Relaxed crystal structures

Y2PtSe4 (P4/mmm), relaxed in r2SCAN+rVV10:
{"group": "P4/mmm", "cell": {"a": 6.771, "c": 3.691}, "sites": [["Y", "2e", 0, 0.5, 0.5], ["Pt", "1a", 0, 0, 0], ["Se", "4j", 0.2535, 0.2535, 0]]}

Y2PtSe4 (P21/c), relaxed in r2SCAN+rVV10:
{"group": "P2_1/c", "cell": {"a": 4.022, "b": 10.56, "c": 7.499, "beta": 93.68}, "sites": [["Pt", "2a", 0, 0, 0], ["Y", "4e", 0.2365, 0.3371, 0.1798], ["Se", "4e", 0.2628, 0.0361, 0.306], ["Se", "4e", -0.249, 0.211, 0.9575]]}

Y2PtSe4 (P21/c), relaxed in r2SCAN+rVV10:
{"group": "P2_1/n", "cell": {"a": 3.946, "b": 8.305, "c": 10.15, "beta": 87.88}, "sites": [["Pt", "2a", 0, 0, 0], ["Y", "4e", 0.2334, 0.2371, 0.3122], ["Se", "4e", 0.2061, 0.2818, 0.0205], ["Se", "4e", 0.766, 0.9937, 0.2277]]}

Y2PtSe4 (P-1), relaxed in r2SCAN+rVV10:
{"group": "P-1", "cell": {"a": 4.619, "b": 7.193, "c": 6.798, "alpha": 130.04, "beta": 78.38, "gamma": 97.79}, "sites": [["Pt", "1a", 0, 0, 0], ["Y", "2i", 0.7613, 0.3134, 0.6191], ["Se", "2i", 0.3154, 0.2763, 0.3335], ["Se", "2i", 0.819, 0.7857, 0.1767]]}

Y2PtSe4 (P42/n), relaxed in r2SCAN+rVV10:
{"group": "P4_2/n", "origin": 2, "cell": {"a": 13.201, "c": 3.953}, "sites": [["Pt", "4c", 0, 0, 0], ["Y", "8g", 0.2169, 0.0122, 0.7275], ["Se", "8g", 0.1022, 0.1407, 0.226], ["Se", "8g", 0.1338, 0.8814, 0.2139]]}

Y2PtSe4 (C2/m), relaxed in r2SCAN+rVV10:
{"group": "C2/m", "cell": {"a": 21.419, "b": 3.936, "c": 3.937, "beta": 93.11}, "sites": [["Pt", "2a", 0, 0, 0], ["Y", "4i", 0.6612, 0, 0.7199], ["Se", "4i", 0.5642, 0, 0.1773], ["Se", "4i", 0.1974, 0, 0.2325]]}

Y2PtSe4 (P212121), relaxed in r2SCAN+rVV10:
{"group": "P2_12_12_1", "cell": {"a": 13.842, "b": 11.192, "c": 4.358}, "sites": [["Y", "4a", 0.1591, 0.1209, 0.3128], ["Y", "4a", 0.4286, 0.2145, 0.2808], ["Pt", "4a", 0.3662, 0.526, 0.056], ["Se", "4a", 0.2934, 0.1295, 0.8107], ["Se", "4a", 0.0296, 0.0542, 0.8121], ["Se", "4a", 0.5547, 0.1759, 0.7775], ["Se", "4a", 0.2935, 0.3931, 0.4278]]}

Y2PtSe4 (P21/c), relaxed in r2SCAN+rVV10:
{"group": "P2_1/c", "cell": {"a": 4.416, "b": 14.221, "c": 10.934, "beta": 86.05}, "sites": [["Y", "4e", 0.2163, 0.9131, 0.131], ["Y", "4e", 0.178, 0.1699, 0.2262], ["Pt", "4e", -0.0135, 0.1285, 0.5214], ["Se", "4e", 0.7205, 0.0438, 0.1259], ["Se", "4e", 0.7809, 0.7809, 0.0535], ["Se", "4e", 0.6893, 0.289, 0.1842], ["Se", "4e", 0.2575, 0.0132, 0.3886]]}

Y2PtSe4 (P42/mnm), relaxed in r2SCAN+rVV10:
{"group": "P4_2/mnm", "cell": {"a": 9.387, "c": 4.191}, "sites": [["Y", "4f", 0.3015, 0.3015, 0], ["Pt", "2a", 0, 0, 0], ["Se", "8i", 0.0028, 0.7363, 0]]}

Y2PtSe4 (P21/c), relaxed in r2SCAN+rVV10:
{"group": "P2_1/c", "cell": {"a": 5.504, "b": 8.483, "c": 7.853, "beta": 113.36}, "sites": [["Pt", "2a", 0, 0, 0], ["Y", "4e", 0.3801, 0.7549, 0.4614], ["Se", "4e", 0.4612, 0.0012, 0.2301], ["Se", "4e", 0.0357, 0.2258, 0.4054]]}

Y2PtSe4 (P21/c), relaxed in r2SCAN+rVV10:
{"group": "P2_1/c", "cell": {"a": 10.846, "b": 5.371, "c": 6.551, "beta": 115.51}, "sites": [["Pt", "2a", 0, 0, 0], ["Y", "4e", 0.3167, 0.4489, 0.7005], ["Se", "4e", 0.3889, 0.9499, 0.6594], ["Se", "4e", 0.1029, 0.3734, 0.2429]]}

Y2PtSe4 (P21/m), relaxed in r2SCAN+rVV10:
{"group": "P2_1/m", "cell": {"a": 7.594, "b": 3.847, "c": 11.622, "beta": 89.2}, "sites": [["Y", "2e", 0.8707, 0.25, 0.1695], ["Y", "2e", 0.3728, 0.25, 0.1719], ["Pt", "2e", 0.8715, 0.75, 0.3733], ["Se", "2e", 0.1303, 0.75, 0.0944], ["Se", "2e", 0.6166, 0.75, 0.0951], ["Se", "2e", 0.0896, 0.25, 0.3693], ["Se", "2e", 0.654, 0.25, 0.3744]]}

Y2PtSe4 (Pbam), relaxed in r2SCAN+rVV10:
{"group": "Pbam", "cell": {"a": 7.22, "b": 11.87, "c": 3.842}, "sites": [["Pt", "2a", 0, 0, 0], ["Y", "4h", 0.8467, 0.1925, 0.5], ["Se", "4h", 0.2017, 0.0572, 0.5], ["Se", "4g", 0.055, 0.3196, 0]]}

Y2PtSe4 (P21/m), relaxed in r2SCAN+rVV10:
{"group": "P2_1/m", "cell": {"a": 13.054, "b": 3.847, "c": 19.484, "beta": 101.44}, "sites": [["Y", "2e", 0.0452, 0.25, 0.274], ["Y", "2e", 0.584, 0.25, 0.6909], ["Y", "2e", 0.6581, 0.25, 0.5007], ["Y", "2e", 0.7483, 0.25, 0.8833], ["Y", "2e", 0.769, 0.25, 0.3332], ["Y", "2e", 0.9075, 0.25, 0.0765], ["Pt", "2e", 0.1578, 0.25, 0.4367], ["Pt", "2e", 0.2604, 0.25, 0.884], ["Pt", "2e", 0.5133, 0.25, 0.8294], ["Se", "2e", 0.073, 0.25, 0.6606], ["Se", "2e", 0.1145, 0.25, 0.0351], ["Se", "2e", 0.2648, 0.25, 0.2356], ["Se", "2e", 0.3554, 0.25, 0.6125], ["Se", "2e", 0.4216, 0.25, 0.0922], ["Se", "2e", 0.4385, 0.25, 0.4235], ["Se", "2e", 0.5521, 0.25, 0.2485], ["Se", "2e", 0.6809, 0.25, 0.036], ["Se", "2e", 0.802, 0.25, 0.6379], ["Se", "2e", 0.8056, 0.25, 0.194], ["Se", "2e", 0.8756, 0.25, 0.4887], ["Se", "2e", 0.9596, 0.25, 0.8341]]}
